Relaxed structures from a DFT study of SiCl adsorbed on Ir(111)

They can include metastable forms and reference structures, such as a clean host or a free molecule. Learned potentials proposed many of the starting structures, and made any amorphous part.

A slab (ClIr96Si), relaxed in rev-vdW-DF2 with the first 64 atoms held:
98
Lattice="10.9144 0 0 -5.4572 9.4522 0 0 0 27.5" pbc="T T F"
Ir 1.364 0.788 6
Ir 4.093 0.788 6
Ir 6.822 0.788 6
Ir 9.55 0.788 6
Ir 0 3.151 6
Ir 2.729 3.151 6
Ir 5.457 3.151 6
Ir 8.186 3.151 6
Ir -1.364 5.514 6
Ir 1.364 5.514 6
Ir 4.093 5.514 6
Ir 6.822 5.514 6
Ir -2.729 7.877 6
Ir 0 7.877 6
Ir 2.729 7.877 6
Ir 5.457 7.877 6
Ir 0 0 8.228
Ir 2.729 0 8.228
Ir 5.457 0 8.228
Ir 8.186 0 8.228
Ir -1.364 2.363 8.228
Ir 1.364 2.363 8.228
Ir 4.093 2.363 8.228
Ir 6.822 2.363 8.228
Ir -2.729 4.726 8.228
Ir 0 4.726 8.228
Ir 2.729 4.726 8.228
Ir 5.457 4.726 8.228
Ir -4.093 7.089 8.228
Ir -1.364 7.089 8.228
Ir 1.364 7.089 8.228
Ir 4.093 7.089 8.228
Ir 0 1.575 10.456
Ir 2.729 1.575 10.456
Ir 5.457 1.575 10.456
Ir 8.186 1.575 10.456
Ir -1.364 3.938 10.456
Ir 1.364 3.938 10.456
Ir 4.093 3.938 10.456
Ir 6.822 3.938 10.456
Ir -2.729 6.301 10.456
Ir 0 6.301 10.456
Ir 2.729 6.301 10.456
Ir 5.457 6.301 10.456
Ir -4.093 8.665 10.456
Ir -1.364 8.665 10.456
Ir 1.364 8.665 10.456
Ir 4.093 8.665 10.456
Ir 1.364 0.788 12.684
Ir 4.093 0.788 12.684
Ir 6.822 0.788 12.684
Ir 9.55 0.788 12.684
Ir 0 3.151 12.684
Ir 2.729 3.151 12.684
Ir 5.457 3.151 12.684
Ir 8.186 3.151 12.684
Ir -1.364 5.514 12.684
Ir 1.364 5.514 12.684
Ir 4.093 5.514 12.684
Ir 6.822 5.514 12.684
Ir -2.729 7.877 12.684
Ir 0 7.877 12.684
Ir 2.729 7.877 12.684
Ir 5.457 7.877 12.684
Ir 2.743 0.002 14.902
Ir 4.098 2.349 14.902
Ir 6.824 2.344 14.907
Ir 1.373 2.358 14.906
Ir 9.547 2.356 14.902
Ir -2.726 4.725 14.905
Ir 0.004 4.732 14.902
Ir 2.735 4.725 14.907
Ir 5.462 4.719 14.895
Ir -4.084 7.088 14.895
Ir -1.346 7.096 14.907
Ir 1.363 7.096 14.9
Ir 4.097 7.087 14.897
Ir -5.453 9.447 14.907
Ir 0.004 9.45 14.921
Ir 2.722 9.45 14.9
Ir 0.01 1.569 17.083
Ir 2.712 1.585 17.08
Ir 8.224 1.58 17.08
Ir -1.351 3.931 17.082
Ir 1.375 3.933 17.083
Ir 4.106 3.942 17.082
Ir 6.837 3.94 17.084
Ir -2.722 6.287 17.084
Ir 0.015 6.266 17.08
Ir 2.75 6.284 17.086
Ir 5.474 6.292 17.077
Ir -4.089 8.651 17.082
Ir 4.118 8.655 17.085
Ir 5.464 1.652 17.156
Ir -1.427 8.62 17.156
Ir 1.46 8.609 17.159
Si 0.023 9.439 18.796
Cl 0.02 9.439 20.836

A slab (ClIr96Si), relaxed in rev-vdW-DF2 with the first 64 atoms held:
98
Lattice="10.9144 0 0 -5.4572 9.4522 0 0 0 27.5" pbc="T T F"
Ir 1.364 0.788 6
Ir 4.093 0.788 6
Ir 6.822 0.788 6
Ir 9.55 0.788 6
Ir 0 3.151 6
Ir 2.729 3.151 6
Ir 5.457 3.151 6
Ir 8.186 3.151 6
Ir -1.364 5.514 6
Ir 1.364 5.514 6
Ir 4.093 5.514 6
Ir 6.822 5.514 6
Ir -2.729 7.877 6
Ir 0 7.877 6
Ir 2.729 7.877 6
Ir 5.457 7.877 6
Ir 0 0 8.228
Ir 2.729 0 8.228
Ir 5.457 0 8.228
Ir 8.186 0 8.228
Ir -1.364 2.363 8.228
Ir 1.364 2.363 8.228
Ir 4.093 2.363 8.228
Ir 6.822 2.363 8.228
Ir -2.729 4.726 8.228
Ir 0 4.726 8.228
Ir 2.729 4.726 8.228
Ir 5.457 4.726 8.228
Ir -4.093 7.089 8.228
Ir -1.364 7.089 8.228
Ir 1.364 7.089 8.228
Ir 4.093 7.089 8.228
Ir 0 1.575 10.456
Ir 2.729 1.575 10.456
Ir 5.457 1.575 10.456
Ir 8.186 1.575 10.456
Ir -1.364 3.938 10.456
Ir 1.364 3.938 10.456
Ir 4.093 3.938 10.456
Ir 6.822 3.938 10.456
Ir -2.729 6.301 10.456
Ir 0 6.301 10.456
Ir 2.729 6.301 10.456
Ir 5.457 6.301 10.456
Ir -4.093 8.665 10.456
Ir -1.364 8.665 10.456
Ir 1.364 8.665 10.456
Ir 4.093 8.665 10.456
Ir 1.364 0.788 12.684
Ir 4.093 0.788 12.684
Ir 6.822 0.788 12.684
Ir 9.55 0.788 12.684
Ir 0 3.151 12.684
Ir 2.729 3.151 12.684
Ir 5.457 3.151 12.684
Ir 8.186 3.151 12.684
Ir -1.364 5.514 12.684
Ir 1.364 5.514 12.684
Ir 4.093 5.514 12.684
Ir 6.822 5.514 12.684
Ir -2.729 7.877 12.684
Ir 0 7.877 12.684
Ir 2.729 7.877 12.684
Ir 5.457 7.877 12.684
Ir 0 0.003 14.904
Ir 5.468 0.005 14.904
Ir 1.362 2.362 14.904
Ir 4.106 2.362 14.903
Ir 6.839 2.367 14.92
Ir 9.546 2.366 14.918
Ir 0.005 4.722 14.884
Ir 2.732 4.723 14.905
Ir 5.457 4.726 14.886
Ir 8.191 4.709 14.92
Ir -4.086 7.078 14.903
Ir -1.363 7.077 14.904
Ir 1.368 7.087 14.905
Ir 4.097 7.088 14.905
Ir -2.724 9.449 14.895
Ir 2.735 9.45 14.884
Ir 0.042 1.551 17.092
Ir 2.743 1.568 17.079
Ir 5.439 1.553 17.09
Ir 1.38 3.935 17.079
Ir 4.1 3.933 17.078
Ir -2.719 6.328 17.089
Ir 0.015 6.293 17.078
Ir 2.736 6.297 17.083
Ir 5.465 6.298 17.078
Ir -4.079 8.656 17.079
Ir -1.349 8.656 17.081
Ir 1.379 8.656 17.078
Ir 4.104 8.652 17.079
Ir 8.203 1.513 17.167
Ir -1.302 3.955 17.168
Ir 6.781 3.962 17.173
Si 8.193 3.146 18.844
Cl 8.183 3.147 20.882
